Relaxed structures from a DFT study of Sc on Si's site at the coherent twin boundary on (111) in Si (Fd-3m)

They can include metastable forms, forms that only their symmetry keeps from distorting, and reference structures, such as a clean host or a free molecule. Many lattices were held, and may come from another functional. Learned potentials proposed many of the starting structures, and made any amorphous part.

A periodic cell with the fault and a point defect at one site (1 Sc and 287 Si atoms, charge -1), relaxed in r2SCAN:
288
Lattice="11.54 -6.6626 0 0 13.3252 0 0 0 37.7229" pbc="T T T"
Si 9.599 -3.322 2.288
Si 0.001 -0.002 2.342
Si 3.847 -0.001 2.341
Si 7.695 0 2.339
Si 1.925 3.33 2.342
Si 5.789 3.34 2.29
Si 9.618 3.329 2.338
Si 0 6.661 2.338
Si 3.849 6.661 2.338
Si 7.694 6.662 2.338
Si 1.924 9.972 2.29
Si 5.77 9.992 2.339
Si 7.696 -4.44 3.122
Si 11.504 -4.422 3.077
Si 5.771 -1.112 3.125
Si 9.616 -1.114 3.122
Si 3.884 2.24 3.08
Si 7.693 2.223 3.121
Si 5.773 5.548 3.121
Si 1.925 5.551 3.125
Si 9.618 5.551 3.125
Si 0.004 8.882 3.121
Si 3.845 8.882 3.121
Si 1.925 12.172 3.081
Si 11.335 -4.324 5.387
Si 4.042 2.33 5.394
Si 1.926 11.989 5.394
Si 5.768 -1.111 5.483
Si 9.597 -1.084 5.484
Si 7.726 2.225 5.484
Si 11.529 2.189 5.484
Si 1.924 5.546 5.482
Si 5.791 5.576 5.484
Si 9.621 5.552 5.482
Si 3.859 8.852 5.484
Si 7.661 8.886 5.484
Sc 1.913 1.115 6.236
Si 7.692 -2.221 6.262
Si 11.508 -2.182 6.257
Si 5.82 1.118 6.258
Si 9.617 1.11 6.261
Si 7.697 4.442 6.262
Si 11.526 4.394 6.257
Si 3.881 4.477 6.257
Si 1.924 7.768 6.262
Si 5.769 7.772 6.261
Si 9.567 7.78 6.257
Si 3.865 11.055 6.258
Si 9.624 -5.552 8.618
Si 3.844 -2.219 8.619
Si 7.691 -2.221 8.619
Si 5.766 1.11 8.619
Si 9.618 1.109 8.617
Si 0.003 4.434 8.618
Si 3.846 4.434 8.619
Si 7.698 4.442 8.619
Si 1.925 7.768 8.619
Si 5.771 7.771 8.617
Si 0.006 11.107 8.618
Si 1.926 1.108 8.83
Si 9.617 -3.332 9.408
Si 7.692 0.003 9.406
Si 5.773 3.33 9.408
Si 9.624 3.33 9.405
Si -0.001 6.656 9.406
Si 3.851 6.656 9.405
Si 7.698 6.665 9.405
Si 1.925 9.991 9.408
Si 5.766 9.993 9.406
Si 3.864 -0.011 9.457
Si 1.925 3.347 9.456
Si 11.527 6.653 9.456
Si 9.62 -3.334 11.785
Si 3.871 -0.014 11.819
Si 7.697 -0.002 11.783
Si 5.769 3.328 11.785
Si 9.617 3.328 11.783
Si 1.925 3.355 11.818
Si 11.52 6.648 11.818
Si 0.001 6.662 11.783
Si 3.849 6.662 11.783
Si 7.693 6.661 11.783
Si 1.925 9.995 11.785
Si 5.773 9.991 11.783
Si 7.696 -2.223 12.57
Si 11.534 -2.215 12.589
Si 1.925 1.109 12.564
Si 5.782 1.111 12.589
Si 9.618 1.109 12.572
Si 3.856 4.448 12.589
Si 7.694 4.439 12.57
Si 11.538 4.43 12.588
Si 1.925 7.773 12.57
Si 5.772 7.771 12.572
Si 9.608 7.774 12.588
Si 3.851 11.092 12.589
Si 9.613 -5.549 14.937
Si 7.694 -2.222 14.925
Si 11.535 -2.219 14.937
Si 1.925 1.109 14.918
Si 5.778 1.113 14.937
Si 9.619 1.109 14.926
Si 3.855 4.443 14.937
Si 7.696 4.441 14.925
Si 1.925 7.77 14.925
Si 5.772 7.772 14.926
Si 0.003 11.095 14.937
Si 3.848 11.095 14.937
Si 7.691 -4.44 15.717
Si 1.925 -1.111 15.711
Si 5.772 -1.112 15.711
Si 9.614 -1.11 15.717
Si 0.003 2.219 15.711
Si 3.848 2.219 15.711
Si 7.7 2.222 15.717
Si 1.925 5.55 15.711
Si 5.777 5.553 15.717
Si 9.619 5.551 15.711
Si 0.002 8.877 15.717
Si 3.848 8.877 15.717
Si 7.693 -4.441 18.069
Si 1.926 -1.112 18.065
Si 5.772 -1.112 18.066
Si 9.616 -1.11 18.069
Si 0.002 2.219 18.065
Si 3.849 2.219 18.065
Si 7.698 2.221 18.069
Si 1.926 5.551 18.066
Si 5.775 5.552 18.069
Si 9.619 5.551 18.066
Si 0.002 8.879 18.069
Si 3.849 8.879 18.069
Si 9.618 -3.333 18.85
Si 0.002 -0.001 18.85
Si 3.849 -0.001 18.85
Si 1.925 3.33 18.85
Si 5.772 3.33 18.85
Si 1.925 9.992 18.85
Si 5.77 -3.332 18.853
Si 7.694 0 18.853
Si 9.621 3.331 18.853
Si 0.002 6.659 18.853
Si 3.849 6.659 18.853
Si 7.697 6.662 18.853
Si 5.771 -3.332 21.206
Si 9.619 -3.332 21.204
Si 0.002 -0.001 21.204
Si 3.849 -0.001 21.204
Si 7.695 0 21.206
Si 1.925 3.33 21.204
Si 5.772 3.33 21.204
Si 9.62 3.331 21.206
Si 0.002 6.661 21.206
Si 3.849 6.661 21.206
Si 7.696 6.662 21.206
Si 1.925 9.993 21.204
Si 9.619 -5.553 21.989
Si 3.848 -2.222 21.989
Si 7.695 -2.222 21.989
Si 1.925 1.109 21.988
Si 5.771 1.11 21.989
Si 9.618 1.109 21.989
Si 0.002 4.44 21.989
Si 3.848 4.44 21.989
Si 7.695 4.441 21.989
Si 1.925 7.772 21.989
Si 5.772 7.772 21.989
Si 0.002 11.104 21.989
Si 9.619 -5.553 24.342
Si 3.848 -2.221 24.342
Si 7.695 -2.221 24.342
Si 1.925 1.11 24.341
Si 5.771 1.11 24.342
Si 9.618 1.11 24.343
Si 0.002 4.441 24.342
Si 3.848 4.441 24.342
Si 7.695 4.441 24.342
Si 1.925 7.772 24.342
Si 5.772 7.772 24.343
Si 0.002 11.104 24.342
Si 7.695 -4.442 25.126
Si 1.925 -1.111 25.125
Si 5.771 -1.111 25.126
Si 9.618 -1.111 25.126
Si 0.002 2.22 25.125
Si 3.848 2.22 25.125
Si 7.695 2.22 25.126
Si 1.925 5.551 25.126
Si 5.771 5.551 25.126
Si 9.618 5.552 25.126
Si 0.002 8.883 25.126
Si 3.848 8.883 25.126
Si 7.695 -4.442 27.477
Si 1.925 -1.111 27.476
Si 5.771 -1.11 27.477
Si 9.618 -1.111 27.477
Si 0.001 2.221 27.476
Si 3.848 2.221 27.476
Si 7.694 2.221 27.477
Si 1.925 5.552 27.477
Si 5.771 5.552 27.477
Si 9.618 5.552 27.477
Si 0.002 8.884 27.477
Si 3.848 8.884 27.477
Si 5.771 -3.332 28.264
Si 9.618 -3.332 28.266
Si 0.002 0 28.263
Si 3.847 0 28.263
Si 7.695 0 28.264
Si 1.924 3.33 28.263
Si 5.771 3.331 28.266
Si 9.618 3.331 28.264
Si 0.001 6.663 28.264
Si 3.848 6.663 28.264
Si 7.694 6.662 28.264
Si 1.924 9.994 28.266
Si 5.771 -3.332 30.636
Si 9.618 -3.332 30.639
Si 0.003 0.001 30.635
Si 3.845 0.001 30.634
Si 7.694 0 30.636
Si 1.924 3.329 30.635
Si 5.771 3.331 30.639
Si 9.618 3.331 30.636
Si 0.001 6.662 30.636
Si 3.848 6.662 30.636
Si 7.694 6.663 30.636
Si 1.924 9.994 30.639
Si 7.694 -4.442 31.425
Si 1.924 -1.11 31.426
Si 5.768 -1.109 31.418
Si 9.618 -1.11 31.425
Si 0.002 2.221 31.426
Si 3.847 2.221 31.426
Si 7.695 2.22 31.425
Si 1.924 5.549 31.418
Si 5.771 5.553 31.425
Si 9.62 5.554 31.418
Si 0.001 8.883 31.425
Si 3.848 8.883 31.425
Si 7.693 -4.442 33.777
Si 1.924 -1.11 33.779
Si 5.766 -1.108 33.766
Si 9.617 -1.11 33.777
Si 0.002 2.22 33.779
Si 3.847 2.22 33.779
Si 7.695 2.221 33.777
Si 1.924 5.546 33.766
Si 5.772 5.552 33.777
Si 9.622 5.554 33.767
Si 0.001 8.882 33.777
Si 3.848 8.882 33.777
Si 7.685 -2.216 34.548
Si 7.703 4.446 34.549
Si 1.924 7.763 34.549
Si 9.617 -5.554 34.56
Si 3.848 -2.221 34.56
Si 1.924 1.11 34.568
Si 5.771 1.109 34.56
Si 9.618 1.11 34.564
Si 0.002 4.442 34.56
Si 3.847 4.442 34.56
Si 5.771 7.773 34.564
Si 0 11.104 34.56
Si 9.617 -5.552 36.914
Si 7.679 -2.213 36.897
Si 1.924 1.109 36.925
Si 5.771 1.111 36.914
Si 9.617 1.109 36.92
Si -0.001 4.44 36.914
Si 3.849 4.44 36.914
Si 7.709 4.449 36.898
Si 1.924 7.755 36.898
Si 5.771 7.772 36.919
Si 0.002 11.102 36.914
Si 3.846 11.102 36.914
Si 5.768 -3.331 37.703
Si 9.597 -3.32 37.668
Si 3.85 -0.002 37.708
Si 7.692 0.001 37.703
Si 1.924 3.332 37.708
Si 5.791 3.342 37.67
Si 9.62 3.331 37.703
Si 0 6.659 37.703
Si 3.848 6.659 37.703
Si 7.697 6.663 37.703
Si 1.924 9.97 37.67
Si -0.001 13.323 37.708

A periodic cell with the fault and a point defect at one site (1 Sc and 287 Si atoms, charge -1), relaxed in r2SCAN:
288
Lattice="11.54 -6.6626 0 0 13.3252 0 0 0 37.7229" pbc="T T T"
Si 5.768 -3.327 2.339
Si 9.619 -3.334 2.34
Si 3.845 -0.028 2.285
Si 7.693 -0.001 2.344
Si 1.898 3.345 2.286
Si 5.791 3.345 2.285
Si 9.611 3.329 2.339
Si 0.002 6.66 2.34
Si 3.845 6.664 2.344
Si 7.688 6.66 2.34
Si 11.537 6.662 2.344
Si 1.921 9.998 2.339
Si 3.845 2.22 2.852
Si 7.692 -4.442 3.123
Si 1.922 -1.107 3.129
Si 5.767 -1.107 3.129
Si 9.618 -1.112 3.127
Si 0.002 2.22 3.129
Si 7.688 2.22 3.129
Si 11.538 2.221 3.123
Si 1.925 5.55 3.129
Si 5.765 5.55 3.129
Si 9.612 5.55 3.127
Si 3.845 8.887 3.127
Si 11.491 -4.452 5.492
Si 7.691 -4.441 5.482
Si 5.8 -1.145 5.491
Si 9.619 -1.113 5.486
Sc 3.843 2.227 5.45
Si 7.737 2.211 5.492
Si 11.537 2.222 5.482
Si 1.906 5.599 5.492
Si 5.783 5.598 5.492
Si 9.61 5.55 5.486
Si 3.844 8.889 5.486
Si 1.889 12.18 5.491
Si 3.845 -2.215 6.266
Si 7.712 -2.246 6.261
Si 1.739 1.005 6.348
Si 5.948 1.006 6.347
Si 9.647 1.106 6.262
Si 0.003 4.439 6.267
Si 7.687 4.439 6.267
Si 11.517 4.417 6.262
Si 1.908 7.805 6.262
Si 5.78 7.804 6.262
Si 9.582 7.769 6.261
Si 3.845 4.657 6.351
Si 7.693 -2.218 8.622
Si 11.537 -2.22 8.623
Si 9.614 1.108 8.622
Si 7.691 4.442 8.623
Si 11.535 4.444 8.622
Si 1.924 7.774 8.622
Si 5.765 7.775 8.622
Si 9.614 7.77 8.622
Si 3.844 11.104 8.623
Si 1.887 1.091 8.661
Si 5.801 1.091 8.66
Si 3.844 4.482 8.662
Si 5.771 -3.33 9.41
Si 9.613 -3.334 9.409
Si 3.844 0.002 9.406
Si 1.922 3.331 9.406
Si 5.767 3.331 9.406
Si 9.615 3.329 9.41
Si 0 6.665 9.41
Si 7.689 6.665 9.41
Si 1.918 9.995 9.409
Si 7.709 -0.01 9.454
Si 3.844 6.684 9.455
Si 11.52 6.653 9.455
Si 5.77 -3.327 11.787
Si 9.616 -3.334 11.786
Si 3.845 -0.001 11.781
Si 7.709 -0.009 11.816
Si 1.92 3.332 11.782
Si 5.769 3.333 11.782
Si 9.613 3.328 11.786
Si 0.002 6.664 11.787
Si 3.844 6.684 11.817
Si 7.687 6.664 11.786
Si 11.52 6.653 11.816
Si 1.919 9.998 11.786
Si 3.844 -2.219 12.574
Si 7.695 -2.229 12.587
Si 11.539 -2.221 12.574
Si 1.917 1.109 12.571
Si 5.771 1.109 12.571
Si 9.624 1.112 12.587
Si 3.844 4.447 12.571
Si 7.69 4.442 12.574
Si 11.534 4.433 12.588
Si 1.915 7.782 12.588
Si 5.773 7.782 12.588
Si 9.605 7.775 12.588
Si 9.61 -5.549 14.937
Si 3.845 -2.22 14.926
Si 7.692 -2.225 14.937
Si 11.538 -2.22 14.926
Si 1.922 1.111 14.924
Si 5.768 1.111 14.924
Si 9.62 1.114 14.937
Si 3.845 4.442 14.924
Si 7.692 4.443 14.926
Si 11.538 4.437 14.937
Si 1.917 7.777 14.937
Si 5.773 7.777 14.937
Si 7.692 -4.441 15.728
Si 11.539 -4.441 15.711
Si 1.922 -1.109 15.711
Si 5.768 -1.11 15.711
Si 9.616 -1.11 15.714
Si 3.845 2.221 15.711
Si 7.691 2.222 15.711
Si 11.538 2.222 15.729
Si 1.922 5.552 15.711
Si 5.768 5.552 15.711
Si 9.614 5.552 15.714
Si 3.845 8.885 15.714
Si 7.692 -4.441 18.077
Si 1.923 -1.109 18.065
Si 5.768 -1.109 18.065
Si 9.616 -1.11 18.067
Si -0.001 2.222 18.065
Si 3.846 2.222 18.065
Si 7.692 2.222 18.065
Si 11.539 2.221 18.077
Si 1.922 5.552 18.065
Si 5.769 5.552 18.065
Si 9.615 5.553 18.067
Si 3.846 8.885 18.067
Si -0.001 0.001 18.85
Si 5.768 -3.329 18.854
Si 9.617 -3.33 18.854
Si 3.845 0.001 18.85
Si 7.692 0.001 18.85
Si 1.922 3.332 18.85
Si 5.768 3.332 18.85
Si 9.614 3.332 18.854
Si -0.001 6.661 18.854
Si 3.845 6.663 18.85
Si 7.692 6.662 18.854
Si 1.923 9.996 18.854
Si 5.769 -3.33 21.207
Si 9.617 -3.33 21.206
Si -0.001 0.001 21.204
Si 3.846 0.001 21.204
Si 7.692 0.001 21.204
Si 1.923 3.332 21.204
Si 5.769 3.332 21.204
Si 9.615 3.332 21.206
Si 0 6.662 21.207
Si 3.846 6.663 21.204
Si 7.692 6.662 21.206
Si 1.923 9.995 21.206
Si 9.616 -5.552 21.989
Si 3.846 -2.22 21.99
Si 7.693 -2.22 21.989
Si 1.923 1.111 21.989
Si 5.769 1.111 21.989
Si 9.616 1.111 21.989
Si 0 4.442 21.99
Si 3.846 4.442 21.989
Si 7.692 4.442 21.99
Si 1.923 7.774 21.989
Si 5.769 7.774 21.989
Si -0.001 11.105 21.989
Si 9.616 -5.552 24.343
Si 3.846 -2.22 24.342
Si 7.693 -2.22 24.343
Si 1.923 1.111 24.342
Si 5.769 1.111 24.342
Si 9.616 1.111 24.343
Si 0 4.442 24.343
Si 3.846 4.442 24.342
Si 7.693 4.442 24.342
Si 1.923 7.773 24.343
Si 5.769 7.774 24.343
Si -0.001 11.105 24.343
Si 7.693 -4.441 25.126
Si 1.923 -1.11 25.126
Si 5.769 -1.11 25.126
Si 9.616 -1.11 25.126
Si -0.001 2.222 25.126
Si 3.846 2.221 25.126
Si 7.692 2.222 25.126
Si 1.922 5.552 25.126
Si 5.77 5.552 25.126
Si 9.616 5.552 25.126
Si -0.001 8.884 25.126
Si 3.846 8.884 25.126
Si 7.693 -4.441 27.477
Si 1.924 -1.11 27.476
Si 5.769 -1.11 27.477
Si 9.616 -1.11 27.478
Si 0 2.222 27.477
Si 3.846 2.221 27.478
Si 7.693 2.222 27.477
Si 1.922 5.552 27.477
Si 5.77 5.552 27.477
Si 9.616 5.553 27.478
Si 0 8.884 27.477
Si 3.846 8.884 27.478
Si 5.77 -3.331 28.265
Si 9.616 -3.331 28.265
Si 0.001 0.001 28.261
Si 3.846 0.001 28.266
Si 7.691 0.001 28.261
Si 1.923 3.332 28.266
Si 5.769 3.332 28.267
Si 9.616 3.331 28.265
Si -0.001 6.663 28.266
Si 3.846 6.662 28.261
Si 7.693 6.663 28.265
Si 1.922 9.994 28.265
Si 5.769 -3.332 30.638
Si 9.615 -3.331 30.638
Si 0.002 0.002 30.631
Si 3.846 0 30.639
Si 7.689 0.002 30.631
Si 11.538 0.001 30.638
Si 1.923 3.331 30.64
Si 5.769 3.331 30.64
Si 9.616 3.332 30.638
Si 3.846 6.659 30.631
Si 7.693 6.663 30.638
Si 1.922 9.993 30.638
Si 7.693 -4.441 31.428
Si 1.922 -1.11 31.425
Si 5.77 -1.11 31.425
Si 9.61 -1.107 31.418
Si -0.001 2.221 31.425
Si 3.846 2.221 31.43
Si 7.693 2.22 31.425
Si 1.923 5.553 31.425
Si 5.769 5.553 31.425
Si 9.622 5.556 31.418
Si -0.001 8.884 31.428
Si 3.846 8.877 31.418
Si 7.692 -4.442 33.781
Si 11.538 -4.442 33.777
Si 5.769 -1.111 33.777
Si 9.606 -1.105 33.766
Si 3.845 2.221 33.784
Si 7.693 2.221 33.777
Si 11.539 2.221 33.781
Si 1.921 5.552 33.777
Si 5.769 5.552 33.777
Si 9.625 5.558 33.766
Si 3.845 8.872 33.766
Si 1.922 12.214 33.777
Si 11.526 -2.213 34.54
Si 7.705 4.449 34.54
Si 3.845 11.09 34.54
Si 9.617 -5.551 34.565
Si 7.691 -2.22 34.565
Si 1.921 1.11 34.567
Si 5.77 1.11 34.567
Si 9.614 1.111 34.565
Si 3.845 4.443 34.567
Si 1.922 7.772 34.565
Si 5.769 7.772 34.565
Si 0 11.105 34.565
Si 9.616 -5.55 36.921
Si 7.689 -2.221 36.921
Si 11.519 -2.21 36.885
Si 1.922 1.111 36.922
Si 5.768 1.111 36.922
Si 9.614 1.112 36.921
Si 3.845 4.441 36.922
Si 7.711 4.453 36.885
Si 1.921 7.771 36.921
Si 5.769 7.771 36.921
Si 0.001 11.104 36.921
Si 3.845 11.081 36.885
Si 9.614 -3.328 37.703
Si -0.001 0 37.708
Si 3.845 -0.037 37.67
Si 7.691 0 37.708
Si 11.535 -0.001 37.703
Si 1.89 3.35 37.67
Si 5.8 3.35 37.67
Si 9.616 3.334 37.703
Si 3.845 6.662 37.708
Si 7.695 6.662 37.703
Si 1.924 9.992 37.703
Si 5.766 9.992 37.703

A periodic cell with the fault and a point defect at one site (1 Sc and 287 Si atoms, charge -1), relaxed in r2SCAN:
288
Lattice="11.54 -6.6626 0 0 13.3252 0 0 0 37.7229" pbc="T T T"
Si 5.962 3.442 2.248
Si 9.584 -3.328 2.344
Si 3.843 -0.215 2.253
Si 0.002 0.001 2.341
Si 7.686 0.001 2.34
Si 11.519 0.025 2.344
Si 9.648 3.334 2.344
Si 1.737 3.435 2.254
Si 3.844 6.656 2.34
Si 7.711 6.688 2.344
Si 1.91 9.963 2.344
Si 5.781 9.962 2.344
Si 7.692 -4.442 3.124
Si 11.492 -4.433 3.116
Si 5.781 -1.157 3.115
Si 9.611 -1.109 3.12
Sc 3.853 2.223 3.138
Si 7.74 2.229 3.115
Si 1.889 5.585 3.115
Si 5.801 5.588 3.115
Si 9.618 5.553 3.12
Si -0.001 8.882 3.124
Si 3.845 8.877 3.12
Si 1.906 12.168 3.116
Si 1.924 -1.109 5.478
Si 5.764 -1.109 5.478
Si 9.611 -1.11 5.478
Si 0.002 2.221 5.478
Si 7.687 2.221 5.478
Si 11.538 2.219 5.483
Si 1.922 5.546 5.478
Si 5.767 5.546 5.478
Si 9.617 5.552 5.479
Si 3.844 8.878 5.478
Si 7.691 8.882 5.483
Si 3.844 2.219 5.736
Si 9.618 -5.552 6.265
Si 7.687 -2.22 6.265
Si 11.536 -2.222 6.263
Si 1.901 1.097 6.317
Si 5.788 1.097 6.317
Si 9.611 1.111 6.265
Si 7.693 4.441 6.263
Si 3.844 4.463 6.317
Si 1.921 7.767 6.265
Si 5.768 7.767 6.265
Si 0.002 11.105 6.265
Si 3.845 11.101 6.263
Si 7.694 -2.222 8.622
Si 11.538 -2.223 8.62
Si 9.615 1.105 8.623
Si 7.69 4.44 8.62
Si 11.534 4.441 8.623
Si 1.923 7.774 8.622
Si 5.765 7.774 8.623
Si 9.613 7.768 8.623
Si 3.844 11.103 8.62
Si 1.89 1.091 8.655
Si 5.798 1.091 8.655
Si 3.844 4.475 8.655
Si 5.77 -3.331 9.408
Si 9.615 -3.336 9.408
Si 3.844 -0.001 9.408
Si 7.711 -0.013 9.442
Si 1.921 3.329 9.408
Si 5.767 3.329 9.408
Si 9.613 3.327 9.408
Si 11.518 6.65 9.442
Si 0 6.662 9.408
Si 3.844 6.684 9.442
Si 7.688 6.662 9.408
Si 1.918 9.994 9.408
Si 5.769 -3.331 11.784
Si 9.615 -3.335 11.783
Si 3.844 -0.002 11.783
Si 7.702 -0.008 11.806
Si 1.92 3.331 11.783
Si 5.769 3.331 11.783
Si 9.614 3.328 11.784
Si 0 6.661 11.784
Si 3.844 6.674 11.806
Si 7.689 6.661 11.784
Si 11.527 6.655 11.806
Si 1.92 9.994 11.783
Si 7.693 -2.228 12.581
Si 11.538 -2.223 12.572
Si 1.919 1.108 12.572
Si 5.769 1.108 12.572
Si 9.62 1.11 12.581
Si 3.844 4.442 12.572
Si 7.691 4.44 12.572
Si 11.535 4.434 12.581
Si 1.917 7.776 12.581
Si 5.772 7.776 12.581
Si 9.608 7.773 12.581
Si 3.844 11.103 12.572
Si 7.692 -2.225 14.931
Si 11.538 -2.222 14.924
Si 1.922 1.11 14.924
Si 5.768 1.11 14.924
Si 9.618 1.111 14.931
Si 3.845 4.44 14.924
Si 7.692 4.441 14.924
Si 11.538 4.437 14.931
Si 1.919 7.774 14.931
Si 5.771 7.774 14.931
Si 9.612 7.773 14.931
Si 3.845 11.103 14.924
Si 11.538 -4.443 15.708
Si 5.768 -1.112 15.708
Si 9.615 -1.112 15.71
Si 3.845 2.22 15.709
Si 7.691 2.22 15.708
Si 11.538 2.22 15.72
Si 1.921 5.551 15.708
Si 5.768 5.551 15.708
Si 9.614 5.551 15.71
Si 3.845 8.883 15.71
Si 7.691 8.882 15.72
Si 1.922 12.214 15.708
Si 11.539 -4.442 18.062
Si 1.922 -1.111 18.062
Si 5.768 -1.111 18.062
Si 9.616 -1.111 18.064
Si 3.845 2.22 18.062
Si 7.692 2.22 18.062
Si 11.539 2.22 18.07
Si 1.922 5.551 18.062
Si 5.769 5.551 18.062
Si 9.615 5.551 18.064
Si 3.845 8.883 18.064
Si 7.692 8.883 18.07
Si 5.768 -3.331 18.849
Si 9.616 -3.332 18.849
Si 3.845 -0.001 18.847
Si 7.692 -0.001 18.847
Si 11.539 -0.002 18.849
Si 1.922 3.33 18.847
Si 5.768 3.33 18.847
Si 9.614 3.331 18.849
Si 3.845 6.662 18.847
Si 7.691 6.661 18.849
Si 11.539 6.662 18.847
Si 1.923 9.994 18.849
Si 5.769 -3.331 21.202
Si 9.616 -3.332 21.202
Si -0.001 0 21.201
Si 3.846 0 21.201
Si 7.692 0 21.201
Si 1.922 3.331 21.201
Si 5.769 3.331 21.201
Si 9.615 3.331 21.202
Si -0.001 6.662 21.202
Si 3.846 6.662 21.201
Si 7.692 6.662 21.202
Si 1.923 9.994 21.202
Si 9.616 -5.553 21.986
Si 3.846 -2.221 21.986
Si 7.692 -2.221 21.986
Si 1.922 1.11 21.985
Si 5.769 1.11 21.985
Si 9.615 1.11 21.986
Si -0.001 4.441 21.986
Si 3.845 4.441 21.986
Si 7.692 4.441 21.986
Si 11.539 4.441 21.986
Si 1.922 7.772 21.986
Si 5.769 7.772 21.986
Si 9.616 -5.553 24.339
Si 3.846 -2.221 24.338
Si 7.692 -2.221 24.339
Si 1.923 1.11 24.339
Si 5.769 1.11 24.339
Si 9.616 1.11 24.339
Si -0.001 4.441 24.338
Si 3.846 4.441 24.339
Si 7.693 4.441 24.338
Si 1.923 7.772 24.339
Si 5.769 7.772 24.339
Si -0.001 11.104 24.339
Si 7.692 -4.442 25.122
Si 1.923 -1.111 25.122
Si 5.768 -1.111 25.122
Si 9.616 -1.111 25.123
Si -0.001 2.221 25.122
Si 3.846 2.22 25.124
Si 7.692 2.221 25.122
Si 1.922 5.551 25.122
Si 5.77 5.551 25.122
Si 9.615 5.552 25.123
Si -0.001 8.883 25.122
Si 3.846 8.883 25.123
Si 7.693 -4.442 27.473
Si 1.925 -1.111 27.473
Si 5.768 -1.111 27.473
Si 9.616 -1.111 27.474
Si 0 2.222 27.473
Si 3.846 2.221 27.475
Si 7.692 2.222 27.473
Si 1.922 5.551 27.473
Si 5.771 5.551 27.473
Si 9.616 5.552 27.474
Si 0 8.883 27.473
Si 3.846 8.883 27.474
Si 5.77 -3.332 28.262
Si 9.616 -3.332 28.262
Si 0.002 0.001 28.255
Si 3.846 0 28.264
Si 7.691 0.001 28.255
Si 1.923 3.331 28.264
Si 5.769 3.331 28.264
Si 9.616 3.331 28.262
Si -0.001 6.663 28.262
Si 3.846 6.66 28.255
Si 7.693 6.663 28.262
Si 1.922 9.993 28.262
Si 9.615 -3.331 30.635
Si 0.004 0.002 30.625
Si 3.846 0 30.638
Si 7.688 0.002 30.625
Si 11.538 0 30.635
Si 1.923 3.331 30.638
Si 5.769 3.331 30.638
Si 9.617 3.331 30.635
Si 3.846 6.656 30.625
Si 7.694 6.663 30.635
Si 1.923 9.993 30.635
Si 5.769 9.992 30.635
Si 7.693 -4.442 31.425
Si 1.922 -1.111 31.422
Si 5.771 -1.111 31.422
Si 9.608 -1.106 31.411
Si -0.001 2.22 31.422
Si 3.846 2.221 31.429
Si 7.693 2.22 31.422
Si 1.923 5.553 31.422
Si 5.769 5.553 31.422
Si 9.625 5.557 31.411
Si 0 8.883 31.425
Si 3.846 8.874 31.411
Si 11.539 -4.441 33.774
Si 5.768 -1.113 33.774
Si 9.601 -1.103 33.758
Si 3.846 2.22 33.784
Si 7.693 2.222 33.774
Si 11.539 2.22 33.779
Si 1.921 5.551 33.774
Si 5.771 5.551 33.774
Si 9.631 5.56 33.758
Si 3.846 8.866 33.758
Si 7.692 8.882 33.779
Si 1.924 12.213 33.774
Si 11.52 -2.21 34.53
Si 7.713 4.453 34.529
Si 3.846 11.081 34.53
Si 9.618 -5.551 34.562
Si 7.69 -2.221 34.562
Si 1.921 1.109 34.566
Si 5.771 1.109 34.566
Si 9.614 1.111 34.562
Si 3.846 4.443 34.566
Si 1.922 7.77 34.562
Si 5.769 7.77 34.562
Si 0.002 11.104 34.562
Si 9.615 -5.552 36.92
Si 7.691 -2.223 36.92
Si 11.521 -2.212 36.874
Si 1.922 1.109 36.922
Si 5.768 1.109 36.922
Si 9.616 1.11 36.92
Si 3.845 4.44 36.922
Si 7.71 4.451 36.872
Si 1.921 7.771 36.92
Si 5.77 7.772 36.92
Si -0.001 11.103 36.92
Si 3.845 11.083 36.873
Si 9.616 -3.33 37.704
Si 3.845 -0.041 37.662
Si 7.692 -0.001 37.706
Si 11.537 -0.003 37.704
Si 9.615 3.333 37.704
Si 1.887 3.35 37.662
Si 5.804 3.35 37.659
Si 3.845 6.661 37.706
Si 7.694 6.659 37.704
Si 1.925 9.992 37.704
Si 5.766 9.992 37.704
Si -0.001 13.324 37.706
